Relaxed surfaces of Mg2Ni3Pt (P63/mmc)

Miller indices refer to the conventional cell with roughly a = 4.8 Å, c = 16.8 Å. A slab's termination, or an adsorbate's site, needn't be the most stable one. Unless it was free, the lattice is the bulk crystal's, which may come from another functional.

A (10-10) slab (24 Mg, 36 Ni and 12 Pt atoms), relaxed in r2SCAN:
72
Lattice="4.774 0 0 0 16.7462 0 0 0 26.7233" pbc="T T F"
Ni 2.387 8.329 7.198
Mg 0 6.817 7.294
Mg 0 1.638 7.393
Ni 1.134 4.166 7.939
Ni 3.64 4.166 7.939
Pt 2.387 6.265 8.502
Mg 2.387 10.902 8.544
Ni 0 12.546 8.549
Pt 2.387 2.086 8.569
Mg 2.387 14.163 8.6
Ni 1.203 0.018 9.235
Ni 3.571 0.018 9.235
Ni 1.191 8.387 9.214
Ni 3.583 8.387 9.214
Pt 0 10.472 9.929
Pt 0 14.66 9.882
Mg 0 2.687 9.998
Ni 2.387 4.207 9.985
Mg 0 5.715 9.952
Ni 1.231 12.563 10.583
Ni 3.543 12.563 10.583
Ni 0 0.037 11.261
Mg 2.387 1.527 11.304
Mg 2.387 6.837 11.286
Ni 0 8.339 11.281
Mg 2.387 9.872 11.293
Mg 2.387 15.244 11.291
Ni 1.228 4.188 12.003
Ni 3.546 4.188 12.003
Mg 0 11.009 12.643
Ni 2.387 12.557 12.602
Mg 0 14.11 12.633
Pt 0 2.1 12.708
Pt 0 6.265 12.693
Ni 1.196 8.36 13.37
Ni 3.578 8.36 13.37
Ni 1.191 16.733 13.354
Ni 3.583 16.733 13.354
Pt 2.387 10.473 14.016
Pt 2.387 14.638 14.031
Mg 2.387 2.636 14.08
Ni 0 4.184 14.121
Mg 2.387 5.737 14.091
Ni 1.159 12.561 14.72
Ni 3.615 12.561 14.72
Mg 0 1.499 15.431
Mg 0 6.871 15.433
Mg 0 9.9 15.419
Mg 0 15.211 15.437
Ni 2.387 16.712 15.442
Ni 2.387 8.41 15.463
Ni 1.156 4.19 16.141
Ni 3.618 4.19 16.141
Mg 2.387 11.061 16.725
Ni 0 12.58 16.739
Pt 2.387 2.099 16.794
Pt 2.387 6.287 16.841
Mg 2.387 14.088 16.771
Ni 1.196 0.014 17.509
Ni 3.578 0.014 17.509
Ni 1.184 8.391 17.488
Ni 3.59 8.391 17.488
Mg 0 5.79 18.124
Mg 0 2.529 18.179
Ni 2.387 4.174 18.175
Pt 0 10.459 18.154
Pt 0 14.638 18.221
Ni 1.253 12.54 18.784
Ni 3.521 12.54 18.784
Mg 2.387 10.012 19.331
Mg 2.387 15.19 19.429
Ni 0 16.702 19.525

A (10-10) slab (24 Mg, 36 Ni and 12 Pt atoms, net moment 2.3 μB), relaxed in r2SCAN with the first 24 atoms held:
72
Lattice="4.774 0 0 0 16.7462 0 0 0 26.055" pbc="T T F"
Ni 0 0 11.294
Mg 2.387 1.524 11.294
Mg 2.387 6.849 11.294
Ni 0 8.373 11.294
Mg 2.387 9.897 11.294
Mg 2.387 15.222 11.294
Ni 1.23 4.187 11.963
Ni 3.545 4.187 11.963
Ni 2.387 12.56 12.631
Pt 0 2.105 12.673
Pt 0 6.269 12.673
Mg 0 11.01 12.673
Mg 0 14.109 12.673
Ni 1.194 0 13.362
Ni 3.581 0 13.362
Ni 1.194 8.373 13.362
Ni 3.581 8.373 13.362
Mg 2.387 2.637 14.051
Ni 0 4.187 14.092
Mg 2.387 5.736 14.051
Pt 2.387 10.478 14.051
Pt 2.387 14.642 14.051
Ni 1.158 12.56 14.761
Ni 3.617 12.56 14.761
Mg 0 1.596 7.241
Mg 0 6.774 7.245
Ni 2.387 8.503 7.227
Mg 0 9.852 7.227
Mg 0 15.269 7.227
Ni 2.387 16.613 7.226
Ni 1.135 4.186 7.919
Ni 3.639 4.186 7.919
Pt 2.387 2.092 8.477
Pt 2.387 6.28 8.482
Ni 0 12.561 8.485
Mg 2.387 10.996 8.551
Mg 2.387 14.127 8.552
Ni 1.185 0.002 9.212
Ni 3.589 0.002 9.212
Ni 1.185 8.367 9.214
Ni 3.589 8.367 9.214
Mg 0 2.648 9.929
Mg 0 5.724 9.931
Pt 0 10.482 9.914
Pt 0 14.639 9.916
Ni 2.387 4.193 9.953
Ni 1.229 12.563 10.603
Ni 3.545 12.563 10.603
Mg 0 1.5 15.411
Mg 0 6.874 15.411
Ni 2.387 8.393 15.439
Mg 0 9.911 15.425
Mg 0 15.209 15.426
Ni 2.387 16.727 15.437
Ni 1.161 4.181 16.11
Ni 3.613 4.181 16.11
Pt 2.387 2.088 16.828
Pt 2.387 6.278 16.821
Ni 0 12.551 16.776
Mg 2.387 10.937 16.934
Mg 2.387 14.176 16.931
Ni 1.173 0.006 17.444
Ni 3.601 0.006 17.444
Ni 1.177 8.367 17.45
Ni 3.597 8.367 17.45
Mg 0 2.584 18.102
Mg 0 5.791 18.104
Pt 0 10.439 18.054
Pt 0 14.671 18.057
Ni 2.387 4.183 18.16
Ni 1.215 12.561 18.785
Ni 3.559 12.561 18.785

A (0001) slab (8 Mg, 12 Ni and 4 Pt atoms, net moment 1.5 μB), relaxed in r2SCAN with the first 8 atoms held:
24
Lattice="4.774 0 0 -2.387 4.1344 0 0 0 29.517" pbc="T T F"
Pt 2.387 1.378 11.902
Mg 0 2.756 12.435
Ni 1.158 0.668 13.984
Ni 3.617 0.668 13.984
Ni 2.387 2.798 13.984
Mg 0 2.756 15.533
Pt 2.387 1.378 16.066
Mg 0 0 16.646
Mg 2.387 1.378 7.292
Pt 0 2.756 7.696
Mg 0 0 8.329
Ni -1.191 2.069 9.809
Ni 1.191 2.069 9.809
Ni 0 4.131 9.809
Mg 0 0 11.347
Ni 2.387 0 18.161
Ni -1.194 2.067 18.161
Ni 1.194 2.067 18.161
Mg 0 0 19.723
Pt 0 2.756 20.242
Mg 2.387 1.378 20.982
Ni 0 1.361 22.274
Ni -1.208 3.454 22.274
Ni 1.208 3.454 22.274

A (10-11) slab (24 Mg, 36 Ni and 12 Pt atoms, net moment 1.2 μB), relaxed in r2SCAN with the first 31 atoms held:
72
Lattice="4.774 0 0 2.387 17.249 0 0 0 26.7639" pbc="T T F"
Ni 4.774 2.403 11.245
Mg 2.387 13.787 11.174
Ni 1.194 6.643 11.539
Ni 3.581 6.643 11.539
Mg 4.774 9.368 11.502
Ni 4.774 15.267 11.539
Mg 2.387 3.917 11.576
Ni 2.387 10.882 11.833
Mg 2.387 16.747 11.905
Mg 4.774 12.376 12.245
Pt 2.387 8.521 12.713
Ni 1.158 1.922 13.192
Ni 3.617 1.922 13.192
Mg 4.774 4.667 13.181
Pt 4.774 16.98 13.382
Ni 2.387 6.147 13.546
Ni 3.581 14.772 13.546
Ni 5.968 14.772 13.546
Pt 2.387 12.563 13.711
Mg 4.774 7.627 13.912
Ni 3.617 10.372 13.901
Ni 5.932 10.372 13.901
Pt 2.387 3.774 14.38
Mg 2.387 17.167 14.847
Mg 4.774 12.796 15.188
Ni 2.387 1.412 15.259
Mg 2.387 8.377 15.516
Mg 4.774 2.926 15.59
Ni 1.194 5.652 15.553
Ni 3.581 5.652 15.553
Ni 2.387 14.276 15.553
Mg 4.774 14.824 7.251
Mg 2.387 10.384 7.62
Ni 2.387 16.128 7.565
Ni 4.774 11.885 7.861
Mg 2.387 0.556 7.99
Mg 2.387 13.389 8.272
Pt 4.774 9.475 8.749
Mg 2.387 5.558 9.222
Pt 4.774 0.731 9.316
Ni 1.252 2.897 9.271
Ni 3.522 2.897 9.271
Ni 3.591 15.782 9.526
Ni 5.957 15.782 9.526
Ni 4.774 7.208 9.571
Pt 4.774 13.563 9.709
Mg 2.387 8.603 9.925
Ni 3.556 11.357 9.873
Ni 5.992 11.357 9.873
Pt 4.774 4.788 10.321
Mg 2.387 0.923 10.853
Ni 4.774 9.893 15.837
Mg 4.774 15.74 15.896
Mg 2.387 11.443 16.399
Pt 4.774 7.522 16.713
Ni 1.227 0.919 17.214
Ni 3.548 0.919 17.214
Mg 2.387 3.723 17.165
Pt 2.387 15.958 17.42
Ni 3.607 13.793 17.507
Ni 5.941 13.793 17.507
Ni 4.774 5.192 17.566
Pt 4.774 11.615 17.613
Ni 3.541 9.405 17.815
Ni 6.007 9.405 17.815
Mg 2.387 6.69 18.019
Pt 4.774 2.777 18.369
Mg 4.774 16.132 18.776
Ni 4.774 0.428 19.205
Mg 2.387 1.976 19.519
Ni 1.235 4.592 19.469
Ni 3.539 4.592 19.469

A (10-12) slab (24 Mg, 36 Ni and 12 Pt atoms, net moment 5.5 μB), relaxed in r2SCAN with the first 28 atoms held:
72
Lattice="4.774 0 0 0 18.6764 0 0 0 25.4908" pbc="T T F"
Mg 0 0.262 10.917
Ni 1.158 7.896 10.867
Ni 3.617 7.896 10.867
Pt 2.387 10.078 11.152
Ni 1.194 2.931 11.466
Ni 3.581 2.931 11.466
Ni 1.194 12.27 11.466
Ni 3.581 12.27 11.466
Pt 0 14.462 11.78
Mg 2.387 5.601 12.016
Ni 1.23 16.643 12.066
Ni 3.545 16.643 12.066
Mg 2.387 0.649 12.645
Mg 0 9.988 12.645
Ni 0 7.009 12.665
Pt 0 4.513 13.016
Ni 0 2.016 13.32
Ni 2.387 11.354 13.32
Mg 2.387 14.329 13.252
Mg 2.387 8.38 13.388
Pt 0 18.195 13.624
Mg 2.387 3.383 13.995
Mg 0 12.721 13.995
Ni 0 15.7 13.975
Ni 1.23 6.066 14.574
Ni 3.545 6.066 14.574
Mg 2.387 17.108 14.624
Pt 0 8.247 14.86
Ni 1.206 9.762 7.263
Ni 3.568 9.762 7.263
Pt 0 11.898 7.552
Ni 1.195 14.092 7.821
Ni 3.579 14.092 7.821
Ni 1.152 4.81 7.865
Ni 3.622 4.81 7.865
Mg 0 7.44 8.192
Pt 2.387 16.234 8.156
Ni 1.149 18.421 8.449
Ni 3.625 18.421 8.449
Mg 0 2.459 8.849
Mg 2.387 11.816 8.79
Ni 2.387 8.833 8.967
Pt 2.387 6.35 9.322
Mg 0 16.124 9.392
Ni 2.387 3.824 9.616
Ni 0 13.232 9.635
Mg 0 10.21 9.688
Pt 2.387 1.354 9.93
Mg 0 5.216 10.283
Mg 2.387 14.547 10.284
Ni 2.387 17.512 10.276
Ni 1.197 1.081 15.199
Ni 3.577 1.081 15.199
Ni 1.197 10.435 15.189
Ni 3.577 10.435 15.189
Pt 2.387 12.62 15.489
Mg 0 3.771 15.662
Ni 1.168 14.812 15.792
Ni 3.606 14.812 15.792
Mg 2.387 8.136 16.306
Mg 0 17.489 16.319
Ni 2.387 5.182 16.378
Pt 2.387 2.756 16.672
Mg 0 12.453 16.917
Ni 2.387 0.163 17.025
Mg 0 6.467 16.962
Ni 0 9.553 17.018
Pt 2.387 16.426 17.288
Mg 0 1.581 17.552
Mg 2.387 10.831 17.617
Ni 2.387 13.874 17.646
Mg 0 15.27 18.195

A (10-13) slab (32 Mg, 48 Ni and 16 Pt atoms, net moment 2 μB), relaxed in r2SCAN with the first 35 atoms held:
96
Lattice="4.774 0 0 2.387 20.8393 0 0 0 27.3159" pbc="T T F"
Mg 4.774 0.582 11.236
Pt 4.774 10.125 11.445
Mg 4.774 14.682 11.39
Mg 4.774 5.567 11.498
Ni 4.774 17.617 11.9
Pt 4.774 20.135 11.998
Ni 2.387 1.807 12.144
Ni 3.581 12.227 12.144
Ni 5.968 12.227 12.144
Pt 2.387 4.318 12.289
Ni 2.387 6.836 12.387
Pt 2.387 14.328 12.842
Mg 2.387 18.886 12.789
Mg 2.387 9.771 12.897
Mg 4.774 3.032 13.051
Mg 4.774 8.057 13.342
Ni 3.617 16.424 13.511
Ni 5.932 16.424 13.511
Ni 1.194 0.577 13.805
Ni 3.581 0.577 13.805
Ni 4.774 10.996 13.805
Ni 1.158 5.569 14.098
Ni 3.617 5.569 14.098
Mg 4.774 13.936 14.267
Mg 4.774 18.961 14.559
Mg 2.387 12.221 14.712
Mg 2.387 3.106 14.821
Pt 2.387 7.665 14.767
Ni 2.387 15.156 15.222
Pt 2.387 17.674 15.321
Ni 1.194 9.766 15.466
Ni 3.581 9.766 15.466
Ni 2.387 20.186 15.466
Pt 4.774 1.858 15.611
Ni 4.774 4.376 15.709
Ni 1.233 5.519 7.266
Ni 3.541 5.519 7.266
Ni 4.774 16.114 7.272
Ni 3.591 10.505 7.558
Ni 5.957 10.505 7.558
Mg 4.774 18.925 7.762
Mg 2.387 3.119 7.942
Mg 2.387 8.057 8.061
Mg 2.387 17.12 8.105
Pt 2.387 12.56 8.226
Ni 2.387 20.077 8.545
Pt 4.774 1.659 8.74
Ni 4.774 4.211 8.798
Ni 3.571 14.71 8.827
Ni 5.977 14.71 8.827
Pt 4.774 6.772 8.974
Ni 4.774 9.287 9.072
Mg 4.774 12.259 9.422
Mg 2.387 0.539 9.504
Pt 4.774 16.793 9.556
Mg 2.387 5.526 9.736
Mg 2.387 10.517 10.025
Ni 3.541 18.914 10.176
Ni 6.007 18.914 10.176
Ni 1.198 3.045 10.47
Ni 3.576 3.045 10.47
Ni 2.387 13.494 10.5
Ni 1.234 8.027 10.762
Ni 3.54 8.027 10.762
Mg 2.387 16.409 10.973
Mg 4.774 16.417 16.11
Mg 4.774 7.31 16.229
Pt 4.774 11.849 16.171
Mg 2.387 0.563 16.347
Mg 2.387 5.587 16.622
Ni 3.549 13.964 16.846
Ni 5.999 13.964 16.846
Ni 2.387 8.477 17.095
Ni 3.582 18.923 17.146
Ni 5.966 18.923 17.146
Ni 1.234 3.078 17.427
Ni 3.54 3.078 17.427
Mg 2.387 11.437 17.564
Mg 2.387 16.445 17.864
Mg 4.774 0.587 18.033
Pt 4.774 5.173 18.157
Mg 4.774 9.72 18.2
Ni 4.774 12.724 18.532
Pt 4.774 15.292 18.596
Ni 1.202 7.266 18.713
Ni 3.572 7.266 18.713
Ni 4.774 17.702 18.772
Pt 4.774 20.303 18.894
Ni 2.387 1.892 19.054
Mg 2.387 4.836 19.382
Pt 2.387 9.4 19.377
Mg 2.387 13.859 19.416
Mg 2.387 18.978 19.557
Mg 4.774 2.941 19.763
Ni 3.589 11.48 20.032
Ni 5.959 11.48 20.032
